Relaxed structures from a DFT study of these cases:
- bis(ethylcyclopentadienyl)ruthenium adsorbed on a full inhibitor layer of trimethoxy(propyl)silane (bound by Si(nPr)(OMe)3 + H* → SiC5H13O2* + CH4O; 2.0 per nm²) on amorphous WO3 with 4.1 OH per nm² (a model of tungsten's native oxide)
- the reaction O-[C5H13O2Si]* + Ru(EtCp)2 → O-Ru(EtCp)* + [C5H13O2Si]EtCp (Ru(EtCp)2 = bis(ethylcyclopentadienyl)ruthenium) at a full inhibitor layer of trimethoxy(propyl)silane (bound by Si(nPr)(OMe)3 + H* → SiC5H13O2* + CH4O; 2.0 per nm²) on amorphous WO3 with 4.1 OH per nm² (a model of tungsten's native oxide)
- the reaction O-H* + Ru(EtCp)2 → O-Ru(EtCp)* + EtCpH (Ru(EtCp)2 = bis(ethylcyclopentadienyl)ruthenium) at a full inhibitor layer of trimethoxy(propyl)silane (bound by Si(nPr)(OMe)3 + H* → SiC5H13O2* + CH4O; 2.0 per nm²) on amorphous WO3 with 4.1 OH per nm² (a model of tungsten's native oxide)
- bis(ethylcyclopentadienyl)ruthenium adsorbed on a full inhibitor layer of trimethoxy(propyl)silane (bound by Si(nPr)(OMe)3 + H* → SiC5H13O2* + CH4O; 2.0 per nm²), less one molecule per cell, on amorphous WO3 with 4.1 OH per nm² (a model of tungsten's native oxide)
- the reaction O-H* + Ru(EtCp)2 → O-Ru(EtCp)* + EtCpH (Ru(EtCp)2 = bis(ethylcyclopentadienyl)ruthenium) at a full inhibitor layer of trimethoxy(propyl)silane (bound by Si(nPr)(OMe)3 + H* → SiC5H13O2* + CH4O; 2.0 per nm²), less one molecule per cell, on amorphous WO3 with 4.1 OH per nm² (a model of tungsten's native oxide)
- the reaction O-[C5H13O2Si]* + Ru(EtCp)2 → O-Ru(EtCp)* + [C5H13O2Si]EtCp (Ru(EtCp)2 = bis(ethylcyclopentadienyl)ruthenium) at a full inhibitor layer of trimethoxy(propyl)silane (bound by Si(nPr)(OMe)3 + H* → SiC5H13O2* + CH4O; 2.0 per nm²), less one molecule per cell, on amorphous WO3 with 4.1 OH per nm² (a model of tungsten's native oxide)

They can include metastable forms and reference structures, such as a clean host or a free molecule. Learned potentials proposed many of the starting structures, and made any amorphous part.

A slab (C15H42O81Si3W24), relaxed in r2SCAN+rVV10 with the first 41 atoms held:
165
Lattice="13 0 0 -6.5 11.2583 0 0 0 30" pbc="T T F"
O 9.265 6.312 6
O 4.03 7.802 6.834
O 5.083 1.396 6.901
O 6.802 7.093 6.995
W 8.525 6.497 7.505
O 9.619 2.319 7.848
W 5.19 7.299 7.954
O -4.59 11.031 8.09
O 8.461 4.839 8.161
O -3.351 7.589 8.39
W 5.209 1.922 8.495
O -0.436 8.037 8.541
O 4.078 3.421 8.591
O 6.772 2.964 8.651
O 0 2.267 8.779
O 4.562 5.848 8.786
O 1.914 5.646 9.039
W 8.707 3.062 9.056
O 5.324 8.605 9.173
O 6.236 0.538 9.312
O -2.498 9.727 9.434
O 3.776 1.086 9.534
O 7.17 6.813 9.628
W -1.751 8.041 9.59
W 3.143 4.679 9.686
W -3.952 10.958 9.659
O -5.116 9.355 10.006
O -2.032 6.262 10.066
O 8.383 1.628 10.191
O 9.856 3.882 10.182
O 2.038 3.284 10.321
W 0.402 2.379 10.408
O 1.269 0.734 10.642
W 6.707 8.163 10.662
O -0.513 4.042 10.75
W 7.045 0.512 11.014
O 11.819 1.503 11.228
O 2.555 7.682 11.188
O 1.342 10.29 11.179
O 3.686 5.254 11.291
O -0.996 8.367 11.286
O 5.708 9.845 11.388
W -1.95 4.936 11.488
O 5.272 7.302 11.604
O 5.386 0.276 11.74
O -3.469 10.465 11.731
O 9.221 5.713 12.112
O 7.75 7.836 12.186
W 5.136 11.244 12.295
W 3.584 7.024 12.353
O 7.352 1.665 12.528
O -1.081 6.147 12.47
O 3.118 1.766 12.616
O 3.468 10.939 12.815
W 3.835 0.249 12.936
O 10.766 3.763 12.899
W -0.744 8.209 13.181
O 1 8.704 13.203
O 2.188 6.029 13.297
W 8.725 6.823 13.42
O -2.818 7.8 13.527
O 3.559 8.437 13.55
O -1.33 9.772 13.641
O 12.656 0.046 13.697
O 4.511 5.873 13.953
O 5.291 1.112 14.141
O 6.201 3.629 14.247
W 6.843 1.967 14.32
O 7.234 6.105 14.311
W 2.318 9.742 14.303
O -3.617 10.931 14.426
O 1.326 11.192 14.397
O 8.712 2.903 14.477
O 1.909 3.693 14.63
O 9.766 5.441 14.617
W 10.259 3.695 14.844
W 2.907 5.233 14.835
O -0.57 7.311 14.82
O 7.915 8.696 14.774
H -0.829 6.402 15.025
O 10.776 1.678 15.135
O -0.756 3.734 15.138
O 3.757 10.319 15.335
W 5.979 5.298 15.478
W -4.99 10.287 15.546
O 1.302 1.192 15.616
O 1.675 8.801 15.715
W 0.727 2.857 15.908
O 4.298 4.456 15.889
H 1.916 7.844 15.92
O 2.262 6.31 16.023
O 6.981 1.738 16.145
W 11.232 0.333 16.262
H -0.832 10.16 16.268
O 6.263 10.522 16.346
O 5.542 6.828 16.429
H 3.854 2.404 16.648
O 7.003 4.56 16.619
H 4.133 0.651 16.651
O 10.107 3.886 16.703
H -3.6 6.887 16.884
O -4.099 9.997 16.958
O -0.585 1.85 17.127
C 4.023 1.534 17.282
O 1.431 3.569 17.289
C -0.62 10.02 17.333
H -0.224 9.015 17.465
O -0.98 5.315 17.588
O 10.34 0.389 17.712
Si 6.688 1.302 17.729
H -1.109 2.401 17.722
O 3.943 8.541 17.658
O 0.367 10.941 17.795
H 3.163 1.393 17.936
Si -2.553 4.981 17.909
C -3.654 6.454 17.891
Si 5.068 7.392 17.922
H -1.548 10.122 17.901
H 8.306 6.146 18.027
O 5.174 1.76 18.094
H 0.003 7.048 18.123
H 3.838 5.334 18.183
H 2.333 9.683 18.207
H 8.87 1.964 18.485
H 0.855 5.529 18.471
C -0.117 6.023 18.476
H 7.698 3.251 18.596
H 2.166 7.947 18.558
O 6.414 8.047 18.557
C 2.857 8.795 18.551
H -3.827 8.444 18.654
C 7.858 2.194 18.825
C 4.406 5.952 18.887
C -3.297 7.533 18.932
H -2.232 7.783 18.871
H 6.404 5.09 19.033
H -5.657 9.826 18.97
H 5.579 9.865 19.157
C 6.476 9.256 19.304
O 10.331 4.244 19.358
H 10.833 2.233 19.481
H -0.779 3.374 19.543
H -0.514 6.043 19.497
C 5.476 5.112 19.613
H 3.671 6.308 19.618
H 3.213 8.969 19.572
H 5.145 4.072 19.672
C -1.825 3.213 19.837
C 7.738 1.951 20.334
H 1.096 11.041 20.298
H 9.239 0.391 20.436
H 8.271 6.911 20.417
C -3.666 7.152 20.359
H 6.587 9.026 20.368
H 6.704 2.107 20.655
H -3.114 6.279 20.71
C 8.208 0.563 20.756
H 8.335 2.71 20.852
H 11.13 3.206 20.926
C 5.766 5.645 21.008
H 6.059 6.698 20.974
H -3.469 7.98 21.044
H 6.573 5.09 21.49
H 4.878 5.57 21.642
H 8.162 0.442 21.84

A slab (C22H50O81RuSi3W24), relaxed in r2SCAN+rVV10 with the first 41 atoms held:
181
Lattice="13 0 0 -6.5 11.2583 0 0 0 32.5" pbc="T T F"
O 9.265 6.312 6
O 4.03 7.802 6.834
O 5.083 1.396 6.901
O 6.802 7.093 6.996
W 8.525 6.497 7.505
O 9.619 2.319 7.848
W 5.19 7.299 7.954
O -4.59 11.031 8.09
O 8.461 4.839 8.161
O -3.351 7.589 8.39
W 5.209 1.922 8.495
O -0.436 8.037 8.541
O 4.078 3.421 8.591
O 6.772 2.964 8.651
O 0 2.267 8.779
O 4.562 5.848 8.786
O 1.914 5.646 9.039
W 8.707 3.062 9.056
O 5.324 8.605 9.173
O 6.236 0.538 9.312
O -2.498 9.727 9.434
O 3.776 1.086 9.534
O 7.17 6.813 9.628
W -1.751 8.041 9.59
W 3.143 4.679 9.686
W -3.952 10.958 9.659
O -5.116 9.355 10.006
O -2.032 6.262 10.066
O 8.383 1.628 10.191
O 9.856 3.882 10.182
O 2.038 3.284 10.321
W 0.402 2.379 10.408
O 1.269 0.734 10.642
W 6.707 8.163 10.662
O -0.513 4.042 10.75
W 7.045 0.512 11.014
O 11.819 1.503 11.228
O 2.555 7.682 11.188
O 1.342 10.29 11.179
O 3.686 5.254 11.291
O -0.996 8.367 11.286
O 5.732 9.86 11.409
W -1.948 4.936 11.469
O 5.259 7.319 11.607
O -3.479 10.469 11.736
O 5.397 0.246 11.755
O 9.2 5.669 12.028
O 7.732 7.823 12.181
W 11.691 0.003 12.326
W 3.575 7.028 12.363
O 7.331 1.681 12.527
O -1.103 6.152 12.466
O 3.16 1.781 12.592
O 3.522 10.956 12.844
W 3.823 0.247 12.945
O 10.751 3.757 12.881
W -0.734 8.218 13.179
O 0.969 8.725 13.222
O 2.175 6.06 13.31
W 8.714 6.741 13.363
O -2.934 7.818 13.579
O 3.553 8.456 13.567
O 12.74 0.075 13.711
O -1.39 9.745 13.664
O 4.498 5.83 13.927
O 5.296 1.089 14.153
W 6.852 1.937 14.332
O 6.195 3.605 14.288
O 7.204 6.149 14.308
W 2.408 9.807 14.349
O -3.67 11.012 14.438
O 1.331 11.21 14.373
O 8.678 2.892 14.457
O 9.699 5.433 14.556
O 1.827 3.781 14.693
W 10.231 3.691 14.798
H -0.702 6.259 14.75
O -0.622 7.225 14.787
O 7.644 8.925 14.844
W 2.883 5.249 14.858
O 10.809 1.762 15.034
O -0.795 3.94 15.134
O 3.746 10.465 15.395
W 5.96 5.279 15.455
O 1.258 1.381 15.647
W -5.099 10.482 15.568
O 1.725 8.816 15.705
H -0.772 10.415 15.808
O 4.285 4.469 15.908
H 1.962 7.846 15.9
W 0.565 2.975 16.028
O 2.294 6.378 16.037
H 4.124 1.5 16.166
O 7.004 1.693 16.177
W 11.183 0.558 16.382
O 5.508 6.849 16.358
O 6.178 10.758 16.489
O 6.986 4.602 16.638
O 10.042 3.884 16.655
H -3.391 6.659 16.789
C -0.853 10.07 16.839
H -0.503 9.04 16.879
O -4.227 10.15 16.997
O -0.818 2.121 17.089
H -1.899 10.112 17.148
C 3.901 1.69 17.218
H -0.603 6.674 17.244
H 3.287 2.582 17.28
O 1.487 3.867 17.288
H 3.359 0.832 17.617
Si 6.522 1.219 17.7
O 4.022 8.614 17.669
O -0.033 10.85 17.711
O 10.214 0.507 17.785
Si 5.16 7.465 17.838
H 0.801 5.855 17.944
C -3.454 6.402 17.855
O 5.079 1.922 17.983
Si -2.639 4.747 18.01
H 8.481 6.184 18.013
O -0.964 4.82 18.143
C -0.251 6.079 18.088
H 2.327 9.654 18.134
O 6.568 8.136 18.331
H -2.09 8.004 18.367
H -3.769 8.423 18.426
H 4.028 5.382 18.455
H 2.228 7.909 18.453
C 2.879 8.79 18.496
Ru 0.236 2.959 18.687
C -3.065 7.633 18.683
H 8.617 1.641 18.93
H 6.481 5.011 18.972
C 4.627 6.119 19.008
H -0.401 6.626 19.02
H 6.021 10.007 19.024
H 1.536 0.434 19.11
C 7.553 1.803 19.102
H 7.404 2.887 19.113
O 9.897 3.799 19.235
C 6.57 9.12 19.349
H 3.168 8.969 19.537
C 1.144 1.29 19.639
H -5.395 9.396 19.552
H 2.869 2.712 19.654
C 5.799 5.429 19.719
H 3.954 6.551 19.759
H 0.883 10.36 19.937
H 11.991 0.757 20.012
C 1.855 2.493 19.959
H 4.904 3.502 20.098
C -0.189 1.446 20.158
C -3.061 7.424 20.189
H 6.375 6.181 20.271
H 6.123 8.745 20.28
C 7.116 1.189 20.446
H 8.468 4.712 20.432
H 6.024 1.133 20.503
C 9.374 4.104 20.508
H -2.31 6.688 20.497
H -4.033 7.072 20.544
C 0.977 3.407 20.633
H 2.122 5.187 20.602
C 5.345 4.325 20.663
H -2.832 8.357 20.709
C 1.215 11.069 20.696
H 2.307 11.113 20.653
C -0.297 2.726 20.755
H 9.122 3.164 20.998
H 10.1 4.643 21.125
H -1.193 3.141 21.189
H 6.178 3.915 21.238
C 1.334 4.735 21.211
H 0.467 5.4 21.153
H 7.416 1.855 21.263
H 4.602 4.701 21.373
H 0.929 10.685 21.678
H 2.667 3.958 22.738
C 1.799 4.615 22.664
H 2.073 5.591 23.068
H 1.01 4.196 23.292

A slab (C24H48O79RuSi2W24), relaxed in r2SCAN+rVV10 with the first 41 atoms held:
178
Lattice="13 0 0 -6.5 11.2583 0 0 0 32.5" pbc="T T F"
O 9.265 6.312 6
O 4.03 7.802 6.834
O 5.083 1.396 6.901
O 6.802 7.093 6.996
W 8.525 6.497 7.505
O 9.619 2.319 7.848
W 5.19 7.299 7.954
O -4.59 11.031 8.09
O 8.461 4.839 8.161
O -3.351 7.589 8.39
W 5.209 1.922 8.495
O -0.436 8.037 8.541
O 4.078 3.421 8.591
O 6.772 2.964 8.651
O 0 2.267 8.779
O 4.562 5.848 8.786
O 1.914 5.646 9.039
W 8.707 3.062 9.056
O 5.324 8.605 9.173
O 6.236 0.538 9.312
O -2.498 9.727 9.434
O 3.776 1.086 9.534
O 7.17 6.813 9.628
W -1.751 8.041 9.59
W 3.143 4.679 9.686
W -3.952 10.958 9.659
O -5.116 9.355 10.006
O -2.032 6.262 10.066
O 8.383 1.628 10.191
O 9.856 3.882 10.182
O 2.038 3.284 10.321
W 0.402 2.379 10.408
O 1.269 0.734 10.642
W 6.707 8.163 10.662
O -0.513 4.042 10.75
W 7.045 0.512 11.014
O 11.819 1.503 11.228
O 2.555 7.682 11.188
O 1.342 10.29 11.179
O 3.686 5.254 11.291
O -0.996 8.367 11.286
O 5.67 9.826 11.309
W -1.927 4.95 11.434
O 5.258 7.299 11.633
O 5.387 0.17 11.761
O -3.488 10.367 11.785
O 9.235 5.724 11.97
O 7.736 7.876 12.193
W 5.097 11.233 12.201
O -1.001 6.104 12.434
W 3.576 7.044 12.375
O 7.282 1.647 12.54
O 3.243 1.661 12.575
O 3.436 11 12.711
O 0.582 2.637 12.787
O 10.601 3.748 12.789
W 3.884 0.134 12.94
W -0.702 8.196 13.174
W 8.791 6.788 13.333
O -2.713 7.733 13.291
O 1.02 8.789 13.29
O 2.28 6.077 13.515
O 3.598 8.469 13.558
O -1.367 9.708 13.733
O 6.078 11.23 13.654
O 4.582 5.843 14.039
O 7.233 5.902 13.999
O 5.289 0.975 14.235
O 2.576 3.537 14.3
O 6.138 3.518 14.273
W 6.803 1.906 14.352
W 2.38 9.801 14.399
O 7.912 0.025 14.483
O 8.687 2.892 14.544
W 0.745 3.122 14.458
O 9.7 5.479 14.54
O -3.714 10.922 14.527
O -0.731 4.182 14.641
W 10.239 3.718 14.686
O 11.026 1.875 14.799
H -0.731 6.255 14.806
O -0.538 7.207 14.76
O -4.713 8.166 14.859
W 2.987 5.25 15.058
O 3.952 10.518 15.309
W 6.034 5.523 15.355
O 0.518 1.675 15.479
W -4.645 9.781 15.595
W 11.79 0.465 15.694
O 1.846 8.961 15.804
O 1.338 4.489 15.982
O 4.393 4.623 16.065
H 2.204 7.534 16.082
O 6.694 10.379 16.05
O 6.973 1.842 16.241
O 2.683 6.655 16.185
O 6.006 6.998 16.194
H -1.315 10.783 16.353
O 10.439 3.915 16.544
H 0.621 4.973 16.476
H -0.397 9.287 16.548
H 7.136 3.598 16.552
O 7.081 4.577 16.58
H 4.212 1.978 16.661
O -3.78 9.618 17.053
C -0.779 10.161 17.076
H 4.144 8.448 17.199
O 11.453 0.876 17.305
O -0.66 5.554 17.304
H -3.093 7.096 17.564
C 4.146 1.815 17.743
O 0.322 10.85 17.667
Si 6.822 1.212 17.778
Si -2.111 4.892 17.795
H 8.666 5.901 17.831
H 0.894 6.797 17.832
H 3.638 0.866 17.933
H -0.714 7.557 17.871
H -1.481 9.848 17.851
C -0.153 6.65 18.093
H 3.56 2.627 18.176
C -3.343 6.216 18.172
C 4.19 8.779 18.223
H 4.335 4.963 18.284
O 5.429 1.824 18.355
H 8.587 2.734 18.501
H 6.37 9.202 18.487
H -0.061 3.114 18.626
H 9.046 1.059 18.707
C 8.215 1.763 18.848
H 2.061 8.695 18.912
C 5.378 9.168 18.91
O -1.868 4.038 19.145
H 6.781 5.691 19.106
C 3.101 8.878 19.14
H -0.221 6.421 19.157
H 1.88 5.045 19.324
C 4.591 5.305 19.275
H 11.718 2.074 19.382
C -0.848 3.072 19.386
H -3.771 8.715 19.405
H 7.771 7.742 19.589
C 5.89 5.692 19.714
C -3.384 6.599 19.664
Ru 4.546 7.408 19.888
C -4.198 7.859 19.929
H -2.368 6.741 20.046
H 9.207 5.757 20.231
C 7.84 1.857 20.335
C 5.021 9.505 20.251
H -0.407 3.279 20.362
C 2.244 5.015 20.356
C 3.677 5.442 20.367
C 3.606 9.325 20.404
H 7.054 2.607 20.459
H 7.402 0.908 20.664
H 2.196 3.961 20.662
H 9.462 3.168 20.918
H 1.355 6.89 20.953
H -4.223 8.09 20.996
H 5.705 9.832 21.02
H 9.826 1.456 21.111
C 5.792 6.082 21.084
C 9.035 2.206 21.212
H 0.308 5.483 21.226
C 1.339 5.842 21.26
C 4.429 5.925 21.488
H 2.367 10.644 21.502
H 1.924 8.96 21.638
C 2.783 9.636 21.614
H 6.603 6.43 21.706
H 8.755 2.261 22.266
H 1.667 5.795 22.3
H 4.038 6.122 22.474
C 3.548 9.556 22.928
H 4.001 8.57 23.049
H 4.347 10.298 22.967
H 2.886 9.741 23.775

A slab (C10H30O79Si2W24), relaxed in r2SCAN+rVV10 with the first 41 atoms held:
145
Lattice="13 0 0 -6.5 11.2583 0 0 0 30" pbc="T T F"
O 9.265 6.312 6
O 4.03 7.802 6.834
O 5.083 1.396 6.901
O 6.802 7.093 6.995
W 8.525 6.497 7.505
O 9.619 2.319 7.848
W 5.19 7.299 7.954
O -4.59 11.031 8.09
O 8.461 4.839 8.161
O -3.351 7.589 8.39
W 5.209 1.922 8.495
O -0.436 8.037 8.541
O 4.078 3.421 8.591
O 6.772 2.964 8.651
O 0 2.267 8.779
O 4.562 5.848 8.786
O 1.914 5.646 9.039
W 8.707 3.062 9.056
O 5.324 8.605 9.173
O 6.236 0.538 9.312
O -2.498 9.727 9.434
O 3.776 1.086 9.534
O 7.17 6.813 9.628
W -1.751 8.041 9.59
W 3.143 4.679 9.686
W -3.952 10.958 9.659
O -5.116 9.355 10.006
O -2.032 6.262 10.066
O 8.383 1.628 10.191
O 9.856 3.882 10.182
O 2.038 3.284 10.321
W 0.402 2.379 10.408
O 1.269 0.734 10.642
W 6.707 8.163 10.662
O -0.513 4.042 10.75
W 7.045 0.512 11.014
O 11.819 1.503 11.228
O 2.555 7.682 11.188
O 1.342 10.29 11.179
O 3.686 5.254 11.291
O -0.996 8.367 11.286
O 5.669 9.825 11.309
W -1.93 4.949 11.434
O 5.258 7.299 11.634
O 5.389 0.166 11.762
O -3.488 10.37 11.785
O 9.232 5.723 11.965
O 7.732 7.877 12.194
W 5.097 11.233 12.201
O -1.003 6.103 12.432
W 3.574 7.048 12.38
O 7.282 1.651 12.534
O 3.245 1.66 12.581
O 3.438 11.005 12.711
O 0.597 2.646 12.775
O 10.601 3.74 12.777
W 3.886 0.133 12.945
W -0.701 8.194 13.174
W 8.79 6.788 13.331
O -2.714 7.732 13.286
O 1.02 8.79 13.291
O 2.289 6.088 13.526
O 3.602 8.482 13.552
O -1.365 9.705 13.736
O 6.079 11.231 13.654
O 7.235 5.917 14.015
O 4.588 5.854 14.057
O 5.294 0.974 14.232
W 6.804 1.913 14.348
O 2.589 3.549 14.307
O 6.136 3.523 14.273
W 0.757 3.133 14.448
W 2.382 9.804 14.402
O 7.914 0.028 14.474
O 8.688 2.888 14.537
O 9.708 5.471 14.518
O -3.706 10.921 14.535
O -0.726 4.185 14.626
W 10.244 3.709 14.68
O 11.03 1.878 14.795
H -0.71 6.235 14.771
O -0.541 7.194 14.755
O -4.699 8.169 14.864
W 2.996 5.262 15.08
O 3.954 10.529 15.314
W 6.039 5.528 15.378
O 0.525 1.681 15.462
W -4.642 9.783 15.604
W 11.799 0.468 15.692
O 1.845 8.968 15.804
O 1.332 4.504 15.971
O 6.693 10.383 16.045
O 4.397 4.637 16.091
H 2.211 7.544 16.124
O 6.975 1.846 16.236
O 2.695 6.668 16.201
O 6.011 7.004 16.214
H -1.406 10.732 16.378
O 10.444 3.932 16.53
H 0.609 4.974 16.469
H -0.453 9.25 16.479
H 4.229 1.929 16.614
H 7.151 3.593 16.553
O 7.097 4.573 16.58
H 9.038 6.334 16.736
O -3.794 9.63 17.07
C -0.813 10.105 17.051
O 11.478 0.885 17.307
O -0.646 5.524 17.354
H -2.804 7.378 17.507
H 0.009 7.473 17.627
O 0.311 10.803 17.581
Si 6.805 1.158 17.746
C 4.136 1.8 17.698
Si -2.203 5.042 17.707
C -3.384 6.459 17.655
H 3.573 0.887 17.905
H -1.456 9.761 17.862
H 3.593 2.657 18.096
C -0.05 6.54 18.187
O 5.407 1.747 18.334
H 9.115 1.219 18.467
H 0.954 6.216 18.46
H 7.86 7.316 18.542
C 8.186 1.663 18.846
H 8.326 2.75 18.786
C 8.665 6.641 18.847
H 8.187 5.689 19.093
H -0.633 6.697 19.097
H 11.488 2.375 19.187
H -0.246 3.623 19.221
O -2.21 4.33 19.161
C -1.248 3.358 19.575
H -3.173 8.172 19.838
C -3.635 7.209 20.073
C 7.953 1.249 20.307
H 7.798 0.166 20.356
H -2.856 6.533 20.432
H 7.027 1.706 20.666
H -1.246 3.334 20.663
H 10.031 1.149 20.906
H 8.662 7.37 20.891
C 9.108 1.643 21.217
H 9.278 2.721 21.178
H 8.911 1.366 22.254

A slab (C10H30O79Si2W24), relaxed in r2SCAN+rVV10 with the first 41 atoms held:
145
Lattice="13 0 0 -6.5 11.2583 0 0 0 30" pbc="T T F"
O 9.265 6.312 6
O 4.03 7.802 6.834
O 5.083 1.396 6.901
O 6.802 7.093 6.995
W 8.525 6.497 7.505
O 9.619 2.319 7.848
W 5.19 7.299 7.954
O -4.59 11.031 8.09
O 8.461 4.839 8.161
O -3.351 7.589 8.39
W 5.209 1.922 8.495
O -0.436 8.037 8.541
O 4.078 3.421 8.591
O 6.772 2.964 8.651
O 0 2.267 8.779
O 4.562 5.848 8.786
O 1.914 5.646 9.039
W 8.707 3.062 9.056
O 5.324 8.605 9.173
O 6.236 0.538 9.312
O -2.498 9.727 9.434
O 3.776 1.086 9.534
O 7.17 6.813 9.628
W -1.751 8.041 9.59
W 3.143 4.679 9.686
W -3.952 10.958 9.659
O -5.116 9.355 10.006
O -2.032 6.262 10.066
O 8.383 1.628 10.191
O 9.856 3.882 10.182
O 2.038 3.284 10.321
W 0.402 2.379 10.408
O 1.269 0.734 10.642
W 6.707 8.163 10.662
O -0.513 4.042 10.75
W 7.045 0.512 11.014
O 11.819 1.503 11.228
O 2.555 7.682 11.188
O 1.342 10.29 11.179
O 3.686 5.254 11.291
O -0.996 8.367 11.286
O 5.671 9.828 11.31
W -1.929 4.95 11.437
O 5.26 7.302 11.635
O 5.387 0.172 11.758
O -3.489 10.372 11.784
O 9.237 5.724 11.974
O 7.737 7.874 12.191
W 5.104 11.235 12.206
O -1.001 6.104 12.434
W 3.574 7.049 12.38
O 7.284 1.649 12.533
O 3.24 1.662 12.587
O 3.443 11.003 12.717
O 0.592 2.649 12.784
O 10.6 3.742 12.78
W 3.885 0.135 12.944
W -0.696 8.199 13.175
W 8.789 6.788 13.338
O -2.709 7.726 13.304
O 1.023 8.796 13.29
O 2.286 6.091 13.523
O 3.605 8.48 13.552
O -1.366 9.71 13.726
O 6.091 11.227 13.655
O 7.233 5.909 14.01
O 4.584 5.858 14.055
O 5.293 0.971 14.23
W 6.801 1.914 14.344
O 6.129 3.521 14.262
O 2.579 3.554 14.327
W 2.389 9.812 14.397
O 7.919 0.034 14.478
O 8.685 2.884 14.531
W 0.748 3.143 14.455
O 9.702 5.47 14.54
O -3.702 10.914 14.536
O -0.74 4.186 14.631
W 10.238 3.71 14.682
O 11.03 1.867 14.781
H -0.759 6.273 14.832
O -0.527 7.215 14.76
O 8.281 8.169 14.855
W 2.991 5.274 15.081
O 3.966 10.521 15.314
W 6.034 5.526 15.37
O 0.521 1.696 15.475
W -4.633 9.776 15.607
W 11.802 0.471 15.69
O 1.853 8.974 15.8
O 1.314 4.539 15.971
O 4.39 4.637 16.085
H 2.247 7.577 16.099
O 6.713 10.397 16.061
O 6.964 1.854 16.233
O 2.707 6.686 16.198
O 6.015 6.997 16.214
H -1.311 10.738 16.317
H 7.11 3.57 16.544
O 10.446 3.881 16.533
H 0.602 5.033 16.455
O 7.07 4.551 16.573
H -0.456 9.214 16.58
H 4.282 1.959 16.725
O -3.764 9.591 17.059
C -0.782 10.135 17.062
O 11.476 0.895 17.302
O -0.746 5.629 17.272
H -3.381 6.909 17.517
H 0.604 7.144 17.614
O 0.365 10.808 17.574
Si 6.877 1.162 17.75
C 4.222 1.816 17.809
Si -2.13 4.859 17.796
H 8.572 5.569 17.89
H -1.473 9.9 17.873
H 3.663 0.9 18.021
C -0.274 6.715 18.093
H 9.235 1.306 18.245
H 3.691 2.668 18.235
H -0.168 2.909 18.246
C -3.487 6.042 18.185
H -1.041 7.486 18.176
O 5.512 1.756 18.406
C 8.33 1.659 18.754
H 8.405 2.753 18.769
O -1.762 3.973 19.1
H -0.005 6.355 19.089
C -0.56 3.212 19.221
H -4.635 8.36 19.234
H 7.302 6.989 19.544
C -3.59 6.508 19.644
H 0.195 3.801 19.747
H -0.782 2.313 19.792
C 8.24 7.462 19.843
H -2.66 6.994 19.958
H 8.125 0.036 20.166
C 8.295 1.117 20.19
H 9.297 5.634 20.291
H 10.428 0.918 20.459
H 7.441 1.55 20.72
C 9.584 1.411 20.946
H 8.147 7.769 20.886
H 9.791 2.484 20.961
H 9.534 1.055 21.977
